Relaxed structures from a DFT study of interstitial H in amorphous In-Ga-Zn oxide (In:Ga:Zn = 1:4:1)

They can include metastable forms and reference structures, such as a clean host or a free molecule. Learned potentials proposed many of the starting structures, and made any amorphous part.

A periodic cell (Ga48HIn12O102Zn12, charge +1), relaxed in r2SCAN:
175
Lattice="12.9534 0 0 0 12.9534 0 0 0 12.9534" pbc="T T T"
O 3.652 12.043 0.015
O 4.679 5.432 0.124
O 1.731 8.994 0.364
Ga 0.257 10.071 0.375
O 8.812 9.113 0.525
O 9.938 6.514 0.766
H 12.556 2.357 0.917
O 2.643 3.429 0.901
Ga 2.86 5.356 1.087
O 7.339 6.381 1.357
Zn 10.547 8.308 1.351
O 1.262 0.276 1.539
Zn 7.325 9.982 1.484
In 7.144 1.774 1.612
O 5.856 3.387 1.705
O 10.216 3.697 1.722
Zn 5.465 6.716 1.724
Ga 9.666 12.448 1.654
O 9.124 1.268 1.902
O 12.655 2.605 1.87
In 2.849 11.884 1.898
In 12.323 4.755 1.964
Zn 2.835 8.587 1.994
O 3.585 6.757 2.126
O 0.606 10.794 2.095
O 11.341 0.131 2.2
In 1.948 2.082 2.438
O 1.344 5.31 2.36
O 8.264 11.509 2.355
Ga 10.772 2.01 2.507
O 3.747 10.195 2.453
In 9.152 5.444 2.571
O 3.613 0.728 2.805
O 6.329 8.897 2.794
Ga 12.903 12.432 2.938
O 11.204 8.899 3.012
O 1.481 8.073 3.292
O 6.578 0.787 3.396
Zn 6.057 4.368 3.391
O 11.217 5.618 3.453
O 8.897 7.319 3.55
Ga 1.833 6.372 3.791
In 0.089 9.451 3.761
Ga 4.915 1.394 3.89
O 7.964 4.126 3.857
Ga 7.132 7.64 3.872
Zn 4.934 9.839 3.912
Ga 7.68 12.295 3.918
O 1.052 0.555 4.035
O 5.852 6.279 3.956
O 4.673 3.194 4.149
O 1.638 3.152 4.221
O 11.206 2.084 4.3
Ga 10.027 8.53 4.366
O 12.291 11.383 4.403
O 3.207 5.605 4.805
O 6.558 11.144 4.826
Zn 0.152 2.07 4.917
O 9.154 12.785 4.911
Ga 3.151 3.779 5.019
O 9.202 10.024 5.005
Ga 11.809 6.079 5.112
O 4.029 8.421 5.124
Zn 2.569 12.803 5.08
O 3.584 11.096 5.236
O 0.694 6.234 5.337
Ga 4.6 6.694 5.357
O 4.355 0.796 5.581
Ga 10.165 1.286 5.59
O 11.171 7.755 5.606
Ga 8.006 3.828 5.696
O 7.246 8.149 5.66
O 1.033 9.674 5.719
Ga 2.866 9.551 6.036
Ga 7.523 9.94 6.056
Ga 0.096 11.27 6.098
Ga 9.986 11.424 6.084
O 11.357 4.885 6.407
In 5.207 11.894 6.384
O 9.184 2.541 6.458
O 6.597 2.921 6.524
O 8.464 5.431 6.476
O 1.351 12.507 6.601
O 3.467 3.211 6.732
O 10.838 0.075 6.83
O 12.687 2.078 6.805
O 11.514 10.576 6.85
Ga 5.02 2.045 6.916
O 5.4 6.034 6.884
Ga 1.296 6.184 7.124
O 5.91 10.045 7.082
In 7.208 6.878 7.347
O 8.646 10.86 7.301
O 6.36 0.433 7.443
Ga 12.287 3.726 7.522
In 11.645 8.684 7.511
O 1.029 4.433 7.681
O 2.993 6.467 7.664
Ga 0.69 0.768 7.786
In 9.986 5.575 7.912
O 2.902 9.4 7.882
In 7.886 1.778 8.026
O 0.155 7.298 8.071
O 4.234 11.979 8.249
Ga 2.386 3.292 8.274
O 10.128 7.639 8.385
Ga 4.491 5.441 8.463
O 4.425 1.692 8.669
Ga 10.96 0.142 8.784
O 7.278 8.448 8.772
O 12.752 12.464 8.783
Ga 6.13 9.872 8.871
O 9.091 0.182 8.972
O 1.481 1.873 8.973
O 5.971 4.227 8.966
O 11.272 4.298 8.95
Zn 3.324 7.85 9.033
O 8.26 6.119 9.142
Ga 3.294 10.702 9.082
Ga 8.54 11.37 9.08
Ga 5.525 0.084 9.182
O 8.626 3.331 9.274
O 3.468 4.161 9.428
O 11.438 1.769 9.621
O 12.423 9.526 9.591
O 6.775 11.477 9.574
Ga 8.844 7.997 9.723
O 4.738 6.717 9.813
Ga 4.968 2.958 9.887
Ga 7.491 4.666 9.921
Ga 0.193 7.857 9.862
O 6.638 1.571 10.007
Ga 10.28 3.153 10.092
O 4.696 9.668 10.064
O 9.105 9.905 10.127
Ga 12.927 11.219 10.199
O 2.044 11.433 10.186
O 1.927 8.075 10.383
O 11.024 11.94 10.483
Zn 0.248 2.088 10.587
O 4.71 12.719 10.843
O 12.388 6.531 10.892
O 1.237 3.679 11.234
Ga 2.933 12.599 11.322
O 9.97 4.439 11.427
O 9.48 7.389 11.385
O 9.435 1.677 11.542
O 6.655 5.071 11.504
Ga 7.581 1.471 11.556
Ga 5.347 6.475 11.552
Ga 10.72 0.349 11.724
O 2.018 1.183 11.704
O 4.574 2.92 11.719
Ga 0.57 5.294 11.747
O 6.726 7.824 11.791
Ga 5.471 9.218 11.767
In 10.05 10.135 11.922
Ga 10.759 6.061 11.98
Ga 2.728 2.893 12.076
Ga 2.442 7.864 12.103
O 0.272 11.428 12.073
O 12.115 1.437 12.249
O 4.242 7.986 12.351
O 2.012 6.112 12.537
Ga 5.46 12.178 12.46
O 7.517 2.936 12.731
Zn 0.522 0.249 12.783
O 6.149 10.523 12.829
O 6.78 0.411 12.902
Zn 9.478 3.333 12.921
Ga 5.839 3.954 12.86
O 12.159 5.117 12.943
Ga 8.226 7.369 12.928
O 11.628 9.238 12.943
O 9.922 12.027 12.862

A periodic cell (Ga48HIn12O102Zn12, charge +1), relaxed in HSE06:
175
Lattice="12.9534 0 0 0 12.9534 0 0 0 12.9534" pbc="T T T"
O 12.169 5.162 0.014
O 3.661 12.058 0.008
O 4.684 5.43 0.127
O 1.709 8.981 0.353
Ga 0.251 10.074 0.359
O 8.807 9.112 0.525
O 9.932 6.519 0.774
H 12.55 2.355 0.926
O 2.644 3.428 0.905
Ga 2.853 5.357 1.09
O 7.343 6.388 1.369
Zn 10.55 8.315 1.355
O 1.275 0.278 1.537
Zn 7.328 9.992 1.491
In 7.141 1.758 1.593
O 5.879 3.381 1.697
O 10.211 3.701 1.73
Zn 5.461 6.706 1.715
Ga 9.673 12.462 1.655
O 9.121 1.277 1.897
O 12.649 2.611 1.871
In 2.873 11.91 1.886
In 12.326 4.752 1.969
Zn 2.81 8.591 1.987
O 3.579 6.76 2.113
O 0.586 10.799 2.074
O 11.34 0.143 2.213
In 1.959 2.076 2.433
O 1.34 5.306 2.366
O 8.278 11.522 2.36
Ga 10.765 2.019 2.518
O 3.704 10.21 2.471
In 9.163 5.452 2.581
O 3.628 0.741 2.788
O 6.338 8.916 2.816
Ga 12.909 12.433 2.929
O 11.22 8.867 3.031
O 1.468 8.065 3.29
O 6.583 0.785 3.38
Zn 6.08 4.359 3.392
O 11.224 5.61 3.452
O 8.895 7.319 3.559
In 0.101 9.464 3.735
Ga 1.825 6.371 3.792
Ga 4.925 1.392 3.885
O 7.978 4.148 3.877
Ga 7.132 7.644 3.877
Zn 4.917 9.835 3.908
Ga 7.69 12.303 3.922
O 1.069 0.539 4.028
O 5.852 6.284 3.955
O 4.687 3.19 4.149
O 1.657 3.132 4.208
O 11.2 2.076 4.307
Ga 10.031 8.524 4.376
O 12.308 11.376 4.388
O 3.204 5.603 4.8
O 6.58 11.161 4.843
Zn 0.157 2.053 4.906
O 9.161 12.781 4.922
Ga 3.161 3.775 5.005
O 9.216 10.022 5.013
Ga 11.805 6.082 5.109
O 4.028 8.418 5.13
Zn 2.579 12.801 5.107
O 0.688 6.232 5.338
Ga 4.598 6.693 5.349
O 3.607 11.099 5.257
O 4.376 0.792 5.574
Ga 10.167 1.278 5.6
O 11.146 7.737 5.629
Ga 8.009 3.826 5.709
O 7.262 8.151 5.667
O 1.057 9.686 5.689
Ga 2.878 9.556 6.041
Ga 7.537 9.943 6.055
Ga 0.106 11.259 6.079
Ga 9.993 11.42 6.095
O 11.347 4.891 6.4
In 5.228 11.894 6.389
O 9.171 2.524 6.461
O 6.597 2.924 6.536
O 8.452 5.427 6.496
O 1.331 12.512 6.601
O 3.455 3.194 6.715
O 10.84 0.069 6.84
O 12.685 2.083 6.796
O 11.531 10.562 6.831
Ga 5.021 2.044 6.912
O 5.388 6.066 6.895
Ga 1.279 6.184 7.125
O 5.934 10.052 7.086
In 7.203 6.882 7.346
O 8.668 10.841 7.313
O 6.367 0.436 7.444
Ga 12.271 3.728 7.506
In 11.633 8.685 7.516
O 1.008 4.435 7.677
O 2.974 6.456 7.668
Ga 0.673 0.771 7.784
In 9.985 5.597 7.899
O 2.918 9.406 7.883
In 7.882 1.776 8.033
O 0.149 7.31 8.067
O 4.255 11.972 8.247
Ga 2.372 3.297 8.251
O 10.138 7.637 8.406
Ga 4.479 5.449 8.468
O 4.432 1.69 8.661
Ga 10.956 0.153 8.795
O 7.281 8.438 8.781
O 12.748 12.479 8.798
O 11.237 4.294 8.919
Ga 6.145 9.872 8.871
O 9.09 0.18 8.962
O 1.472 1.882 8.956
O 5.951 4.234 8.967
Zn 3.299 7.842 9.03
O 8.26 6.113 9.132
Ga 3.314 10.703 9.085
Ga 8.552 11.366 9.084
Ga 5.534 0.084 9.178
O 8.602 3.315 9.303
O 3.457 4.153 9.404
O 11.43 1.782 9.624
O 12.429 9.527 9.585
O 6.79 11.474 9.569
Ga 8.845 7.991 9.732
O 4.716 6.712 9.824
Ga 4.951 2.96 9.876
Ga 7.474 4.67 9.906
Ga 0.18 7.854 9.861
O 6.631 1.565 10.006
Ga 10.27 3.163 10.085
O 4.715 9.674 10.063
O 9.108 9.902 10.145
Ga 12.921 11.219 10.193
O 2.061 11.435 10.18
O 1.91 8.061 10.386
O 11.017 11.949 10.478
Zn 0.248 2.092 10.586
O 4.716 12.709 10.835
O 12.384 6.525 10.891
O 1.228 3.683 11.253
Ga 2.943 12.602 11.311
O 10.011 4.421 11.443
O 9.461 7.364 11.39
Ga 7.581 1.474 11.546
O 9.43 1.664 11.549
O 6.645 5.064 11.494
Ga 5.343 6.471 11.553
Ga 10.721 0.349 11.723
O 2.029 1.183 11.7
O 4.561 2.934 11.707
Ga 0.564 5.3 11.757
O 6.714 7.816 11.81
Ga 5.468 9.211 11.767
In 10.028 10.144 11.941
Ga 10.755 6.059 11.992
Ga 2.722 2.895 12.081
Ga 2.437 7.857 12.1
O 0.281 11.425 12.056
O 12.121 1.421 12.246
O 4.233 7.989 12.341
Ga 5.466 12.175 12.447
O 2.013 6.108 12.538
O 7.511 2.929 12.722
Zn 0.535 0.244 12.777
O 6.136 10.519 12.828
O 6.778 0.411 12.889
Zn 9.474 3.321 12.923
Ga 5.837 3.95 12.853
Ga 8.224 7.366 12.938
O 11.612 9.259 12.941
O 9.937 12.028 12.87

A periodic cell (Ga48HIn12O102Zn12, charge -1), relaxed in r2SCAN:
175
Lattice="12.9534 0 0 0 12.9534 0 0 0 12.9534" pbc="T T T"
Zn 0.302 0.368 0.017
O 12.193 5.183 0.049
Ga 8.24 7.343 0.019
O 11.619 9.259 0.025
O 4.731 5.382 0.164
O 1.72 8.997 0.357
Ga 0.261 10.116 0.359
O 8.785 9.089 0.586
O 9.946 6.528 0.791
O 2.669 3.461 0.908
Ga 2.898 5.374 1.105
O 7.356 6.331 1.372
Zn 10.554 8.348 1.416
O 1.384 0.271 1.511
Zn 7.272 10.032 1.479
In 7.296 1.606 1.609
O 5.946 3.24 1.726
O 10.243 3.636 1.683
Zn 5.507 6.757 1.734
Ga 9.791 12.2 1.725
O 11.607 0.184 1.863
O 9.274 1.095 1.946
In 2.95 11.937 1.909
In 12.404 4.648 1.996
Zn 2.864 8.621 1.98
O 3.637 6.808 2.091
O 0.648 10.791 2.084
O 12.768 2.651 2.195
O 7.87 11.739 2.157
Ga 10.972 1.937 2.381
In 1.891 2.126 2.44
O 1.4 5.366 2.38
O 3.811 10.218 2.439
H 10.339 10.9 2.386
In 9.236 5.386 2.568
O 3.646 0.795 2.808
O 6.337 8.83 2.766
Ga 0.002 12.45 2.899
O 11.327 8.63 3.119
Zn 6.133 4.339 3.339
O 1.587 8.128 3.358
O 6.628 0.91 3.51
O 11.25 5.544 3.467
O 8.923 7.267 3.557
In 0.135 9.482 3.729
Ga 1.825 6.405 3.829
Ga 4.935 1.484 3.878
O 8.014 4.141 3.875
Ga 7.165 7.599 3.861
Zn 4.979 9.83 3.905
Ga 7.619 12.299 3.865
O 1.077 0.549 4.032
O 5.877 6.25 3.962
O 4.72 3.276 4.188
O 11.177 1.919 4.251
O 1.709 3.144 4.296
Ga 10.055 8.441 4.424
O 12.306 11.401 4.363
Zn 0.102 2.117 4.81
O 3.207 5.661 4.841
O 6.543 11.108 4.807
O 9.09 12.694 4.912
O 9.207 9.956 4.991
Ga 3.188 3.828 5.051
Ga 11.796 6.013 5.13
O 4.077 8.453 5.143
Zn 2.582 12.851 5.072
O 3.584 11.125 5.225
Ga 4.637 6.716 5.342
O 0.677 6.247 5.365
Ga 10.116 1.211 5.528
O 4.359 0.845 5.576
Ga 8.037 3.816 5.699
O 11.065 7.618 5.739
O 7.235 8.124 5.657
O 1.046 9.688 5.707
Ga 2.878 9.576 6.026
Ga 7.521 9.919 6.042
Ga 0.1 11.285 6.062
Ga 9.974 11.375 6.063
O 9.184 2.491 6.428
O 11.347 4.803 6.413
In 5.208 11.914 6.357
O 6.617 2.941 6.547
O 8.467 5.422 6.503
O 1.372 12.486 6.598
O 12.725 2.074 6.747
O 10.828 0.028 6.787
O 3.523 3.3 6.777
O 11.525 10.532 6.782
Ga 5.03 2.074 6.916
O 5.378 6.07 6.907
O 5.917 10.059 7.069
Ga 1.274 6.162 7.158
O 8.663 10.797 7.311
O 6.351 0.436 7.432
In 7.204 6.868 7.363
In 11.641 8.684 7.548
Ga 12.259 3.655 7.569
Ga 0.685 0.771 7.743
O 1.003 4.412 7.71
O 2.962 6.451 7.727
In 10.015 5.615 7.905
O 2.908 9.406 7.876
In 7.892 1.774 8.016
O 0.148 7.296 8.098
O 4.23 11.968 8.225
Ga 2.386 3.296 8.286
O 10.129 7.657 8.449
Ga 4.47 5.432 8.478
Ga 10.956 0.161 8.732
O 4.419 1.7 8.661
O 7.259 8.447 8.785
O 12.755 12.469 8.755
O 9.077 0.174 8.923
O 1.5 1.849 8.949
Ga 6.124 9.887 8.855
O 5.954 4.226 8.961
O 11.29 4.376 8.979
Zn 3.346 7.864 9.05
Ga 3.272 10.72 9.083
Ga 8.551 11.358 9.086
Ga 5.498 0.092 9.165
O 8.637 3.349 9.242
O 8.254 6.125 9.156
O 11.449 1.858 9.375
O 3.457 4.152 9.464
O 12.435 9.54 9.595
O 6.773 11.487 9.561
O 4.741 6.693 9.843
Ga 8.818 7.989 9.762
Ga 4.961 2.954 9.902
Ga 7.486 4.653 9.906
Ga 0.202 7.871 9.886
O 6.627 1.586 9.98
O 4.688 9.646 10.037
Ga 10.298 3.164 10.065
O 9.069 9.895 10.165
Ga 12.894 11.258 10.213
O 2.026 11.426 10.206
O 1.94 8.096 10.391
O 10.982 11.94 10.392
Zn 0.275 2.042 10.547
O 4.655 12.709 10.805
O 12.411 6.549 10.925
O 1.23 3.678 11.228
O 9.44 1.685 11.423
O 10.017 4.441 11.428
O 9.486 7.394 11.417
Ga 2.877 12.607 11.37
Ga 7.588 1.48 11.519
O 6.658 4.996 11.506
Ga 5.36 6.411 11.58
Ga 10.638 0.285 11.689
O 1.988 1.197 11.735
O 4.577 2.898 11.734
Ga 5.48 9.164 11.728
Ga 0.579 5.285 11.775
O 6.737 7.767 11.803
O 12.056 1.391 12.001
Ga 10.783 6.067 12.022
In 9.986 10.107 11.986
Ga 2.716 2.888 12.096
Ga 2.446 7.858 12.112
O 0.228 11.499 12.089
O 4.251 7.957 12.345
Ga 5.47 12.149 12.384
O 2.051 6.099 12.53
O 7.578 2.893 12.749
O 6.162 10.493 12.74
O 6.753 0.416 12.814
O 9.789 12.028 12.8
Zn 9.53 3.305 12.894
Ga 5.872 3.874 12.908
O 3.685 11.999 12.95

A periodic cell (Ga48HIn12O102Zn12, charge -1), relaxed in HSE06:
175
Lattice="12.9534 0 0 0 12.9534 0 0 0 12.9534" pbc="T T T"
Ga 8.235 7.335 0.023
O 11.603 9.259 0.009
O 12.201 5.21 0.07
O 4.733 5.384 0.166
O 1.701 8.988 0.347
Ga 0.245 10.107 0.348
O 8.778 9.082 0.578
O 9.939 6.525 0.794
O 2.665 3.459 0.914
Ga 2.891 5.376 1.107
O 7.355 6.34 1.382
Zn 10.559 8.343 1.411
O 1.385 0.266 1.51
Zn 7.275 10.032 1.483
In 7.294 1.605 1.596
O 5.968 3.245 1.717
O 10.239 3.64 1.693
Zn 5.499 6.761 1.736
Ga 9.798 12.212 1.725
O 11.593 0.199 1.896
O 9.264 1.105 1.942
In 2.974 11.969 1.897
In 12.408 4.648 2.001
Zn 2.837 8.632 1.977
O 3.625 6.814 2.082
O 0.614 10.785 2.066
O 12.764 2.662 2.224
O 7.891 11.728 2.171
Ga 10.963 1.945 2.401
In 1.883 2.121 2.437
O 1.399 5.361 2.386
H 10.351 10.897 2.369
O 3.768 10.239 2.462
In 9.248 5.392 2.58
O 3.648 0.811 2.798
O 6.337 8.839 2.783
Ga 0.002 12.444 2.89
O 11.324 8.637 3.122
Zn 6.15 4.334 3.342
O 1.562 8.12 3.35
O 6.62 0.897 3.483
O 11.26 5.553 3.462
O 8.92 7.266 3.568
In 0.132 9.487 3.714
Ga 1.826 6.405 3.826
Ga 4.938 1.481 3.874
O 8.025 4.16 3.893
Ga 7.163 7.601 3.868
Zn 4.965 9.832 3.906
Ga 7.625 12.302 3.867
O 1.085 0.533 4.023
O 5.873 6.258 3.964
O 4.735 3.269 4.189
O 11.163 1.924 4.267
O 1.729 3.122 4.289
Ga 10.054 8.446 4.423
O 12.319 11.392 4.355
Zn 0.105 2.1 4.799
O 3.209 5.657 4.835
O 6.553 11.119 4.819
O 9.091 12.692 4.924
Ga 3.199 3.823 5.037
O 9.214 9.956 5.001
Ga 11.8 6.03 5.123
O 4.072 8.45 5.149
Zn 2.586 12.851 5.093
Ga 4.633 6.716 5.341
O 3.6 11.129 5.251
O 0.678 6.248 5.364
Ga 10.112 1.205 5.539
O 4.377 0.84 5.571
Ga 8.038 3.814 5.711
O 11.068 7.628 5.735
O 7.247 8.127 5.663
O 1.064 9.698 5.685
Ga 2.886 9.582 6.034
Ga 7.529 9.923 6.042
Ga 0.106 11.276 6.049
Ga 9.978 11.373 6.074
O 9.17 2.478 6.434
O 11.341 4.826 6.402
In 5.224 11.913 6.366
O 8.456 5.418 6.518
O 6.617 2.94 6.56
O 1.349 12.498 6.595
O 12.717 2.083 6.743
O 10.827 0.023 6.795
O 3.512 3.28 6.761
O 11.536 10.523 6.773
Ga 5.031 2.071 6.914
O 5.371 6.098 6.919
O 5.937 10.066 7.075
Ga 1.265 6.168 7.156
O 8.68 10.783 7.321
O 6.359 0.436 7.433
In 7.201 6.873 7.362
Ga 12.25 3.67 7.543
In 11.635 8.685 7.549
Ga 0.668 0.778 7.743
O 0.991 4.419 7.701
O 2.951 6.446 7.726
In 10.01 5.626 7.892
O 2.92 9.414 7.881
In 7.888 1.772 8.024
O 0.143 7.305 8.094
O 4.252 11.963 8.229
Ga 2.375 3.302 8.263
Ga 4.463 5.441 8.485
O 10.137 7.651 8.452
Ga 10.953 0.168 8.739
O 4.43 1.697 8.656
O 7.268 8.439 8.791
O 12.754 12.48 8.767
O 9.075 0.171 8.913
O 1.492 1.862 8.933
O 11.256 4.362 8.942
Ga 6.142 9.886 8.857
O 5.939 4.234 8.966
O 8.254 6.119 9.144
Zn 3.323 7.858 9.05
Ga 3.292 10.721 9.088
Ga 8.566 11.353 9.091
Ga 5.513 0.093 9.163
O 8.615 3.335 9.268
O 11.442 1.858 9.393
O 3.45 4.146 9.44
O 12.44 9.536 9.585
O 6.792 11.48 9.558
Ga 8.827 7.982 9.763
Ga 4.947 2.956 9.893
Ga 7.472 4.658 9.896
O 4.721 6.69 9.854
Ga 0.19 7.864 9.885
O 6.627 1.58 9.981
O 4.708 9.65 10.036
Ga 10.289 3.166 10.058
O 9.082 9.889 10.179
Ga 12.883 11.253 10.203
O 2.048 11.429 10.205
O 1.923 8.079 10.396
O 10.975 11.947 10.381
Zn 0.274 2.05 10.546
O 4.676 12.7 10.801
O 12.406 6.537 10.924
O 1.227 3.68 11.247
O 9.44 1.673 11.431
O 10.059 4.419 11.44
O 9.465 7.359 11.417
Ga 2.902 12.61 11.355
Ga 7.592 1.483 11.514
O 6.65 4.997 11.498
Ga 5.353 6.411 11.584
Ga 10.646 0.285 11.685
O 2.009 1.193 11.729
O 4.568 2.913 11.724
Ga 5.475 9.16 11.728
Ga 0.575 5.286 11.787
O 6.722 7.763 11.82
O 12.072 1.368 12.002
Ga 10.78 6.058 12.029
In 9.962 10.113 12.008
Ga 2.713 2.889 12.104
Ga 2.439 7.853 12.111
O 0.226 11.479 12.069
O 4.239 7.962 12.338
Ga 5.486 12.149 12.38
O 2.047 6.098 12.535
O 7.575 2.892 12.738
O 6.15 10.489 12.743
O 6.762 0.417 12.812
O 9.806 12.03 12.8
Zn 0.347 0.344 12.934
Zn 9.531 3.292 12.898
Ga 5.873 3.878 12.901
O 3.703 12.026 12.948

A periodic cell (Ga48HIn12O102Zn12, charge +1), relaxed in r2SCAN:
175
Lattice="12.9534 0 0 0 12.9534 0 0 0 12.9534" pbc="T T T"
O 12.17 5.205 0.026
O 3.664 12.132 0.022
O 4.671 5.429 0.122
H 12.117 1.908 0.244
O 1.742 8.996 0.347
Ga 0.25 10.043 0.382
O 8.796 9.108 0.556
O 9.892 6.516 0.755
O 2.64 3.412 0.901
Ga 2.862 5.345 1.086
O 7.318 6.392 1.379
Zn 10.548 8.272 1.369
O 1.259 0.235 1.522
Zn 7.311 9.992 1.503
In 7.191 1.8 1.627
O 5.876 3.391 1.709
O 10.182 3.716 1.723
Zn 5.458 6.722 1.743
Ga 9.658 12.442 1.653
O 9.166 1.276 1.882
O 12.618 2.578 1.919
In 2.864 11.894 1.906
In 12.352 4.649 1.973
Zn 2.841 8.598 1.98
O 3.582 6.761 2.124
O 0.6 10.76 2.096
O 11.336 0.079 2.186
In 1.784 2.095 2.415
O 1.37 5.289 2.359
O 3.771 10.2 2.425
O 8.253 11.519 2.363
Ga 10.854 2.01 2.488
In 9.181 5.442 2.595
O 6.329 8.906 2.812
O 3.52 0.722 2.903
Ga 12.883 12.387 2.931
O 11.19 8.917 3.005
O 1.494 8.075 3.277
O 6.565 0.787 3.377
Zn 6.075 4.381 3.395
O 11.252 5.641 3.42
O 8.903 7.32 3.562
Ga 1.861 6.373 3.767
In 0.082 9.418 3.767
Ga 4.903 1.405 3.873
O 7.975 4.133 3.876
Ga 7.136 7.645 3.88
Zn 4.928 9.846 3.916
Ga 7.673 12.307 3.927
O 0.984 0.538 4.024
O 5.857 6.286 3.972
O 4.702 3.202 4.15
O 11.165 2.078 4.314
O 1.643 3.127 4.254
Ga 10.025 8.546 4.367
O 12.273 11.343 4.405
O 3.22 5.607 4.802
O 6.559 11.151 4.835
Zn 0.105 2.075 4.885
O 9.136 12.789 4.938
Ga 3.165 3.777 4.992
O 9.212 10.036 5.022
Zn 2.58 12.833 4.997
Ga 11.832 6.1 5.078
O 4.034 8.424 5.131
O 3.59 11.101 5.218
O 0.716 6.253 5.317
Ga 4.604 6.697 5.373
O 4.378 0.808 5.584
Ga 10.143 1.29 5.603
O 11.209 7.784 5.581
Ga 8.023 3.84 5.71
O 7.262 8.165 5.668
O 1.037 9.657 5.724
Ga 2.873 9.561 6.034
Ga 7.53 9.958 6.064
Ga 0.114 11.264 6.079
Ga 10 11.433 6.099
O 11.377 4.918 6.388
In 5.202 11.905 6.382
O 9.203 2.564 6.492
O 6.622 2.938 6.548
O 8.486 5.445 6.486
O 1.384 12.494 6.558
O 3.52 3.246 6.712
O 12.691 2.077 6.798
O 10.836 0.093 6.852
Ga 5.046 2.054 6.904
O 5.425 6.047 6.895
O 11.535 10.603 6.877
Ga 1.319 6.202 7.096
O 5.921 10.061 7.095
O 8.658 10.876 7.315
O 6.39 0.432 7.443
In 7.233 6.892 7.351
Ga 12.312 3.744 7.468
In 11.675 8.695 7.493
O 3.015 6.477 7.649
Ga 0.734 0.764 7.727
O 1.051 4.447 7.652
In 10.014 5.583 7.912
O 2.914 9.413 7.881
In 7.899 1.795 8.045
O 0.173 7.299 8.056
Ga 2.427 3.322 8.222
O 4.245 11.993 8.256
O 10.153 7.649 8.371
Ga 4.514 5.454 8.467
O 4.455 1.704 8.659
Ga 11.002 0.163 8.794
O 7.3 8.458 8.78
O 12.801 12.504 8.787
O 1.554 1.873 8.894
O 11.288 4.257 8.914
Ga 6.159 9.887 8.881
O 9.128 0.213 9.007
O 5.989 4.243 8.984
Zn 3.337 7.857 9.022
Ga 3.317 10.706 9.085
Ga 8.567 11.397 9.088
Ga 5.55 0.094 9.174
O 8.294 6.127 9.153
O 8.644 3.333 9.316
O 3.478 4.173 9.419
O 12.45 9.531 9.57
O 6.802 11.492 9.586
Ga 8.876 8.014 9.714
O 11.488 1.749 9.767
O 4.747 6.729 9.818
Ga 0.211 7.857 9.847
Ga 4.974 2.969 9.884
Ga 7.509 4.682 9.937
O 6.653 1.581 10.01
Ga 10.309 3.17 10.11
O 4.718 9.683 10.068
O 9.139 9.925 10.121
Ga 12.95 11.217 10.181
O 2.067 11.435 10.197
O 1.942 8.076 10.374
Zn 0.35 2.131 10.454
O 11.064 11.971 10.471
O 4.739 12.734 10.84
O 12.393 6.531 10.866
O 1.22 3.685 11.244
Ga 2.967 12.624 11.297
O 10.01 4.462 11.432
O 9.507 7.445 11.391
O 6.666 5.089 11.518
O 1.979 1.192 11.638
Ga 7.584 1.489 11.563
O 9.443 1.693 11.58
Ga 5.351 6.485 11.559
Ga 10.641 0.311 11.713
O 4.566 2.919 11.714
Ga 0.562 5.312 11.762
O 6.734 7.835 11.796
Ga 5.48 9.229 11.774
Ga 10.773 6.1 11.993
In 10.024 10.065 11.953
Ga 2.722 2.901 12.083
Ga 2.454 7.858 12.094
O 0.247 11.394 12.062
O 12.095 1.377 12.361
O 4.252 7.993 12.352
O 2.032 6.104 12.522
Ga 5.477 12.203 12.469
Zn 0.61 0.173 12.746
O 7.513 2.958 12.722
O 6.14 10.539 12.84
O 6.799 0.43 12.912
Zn 9.44 3.409 12.936
Ga 5.835 3.961 12.866
Ga 8.21 7.368 12.95
O 11.629 9.198 12.95
O 9.893 11.988 12.853
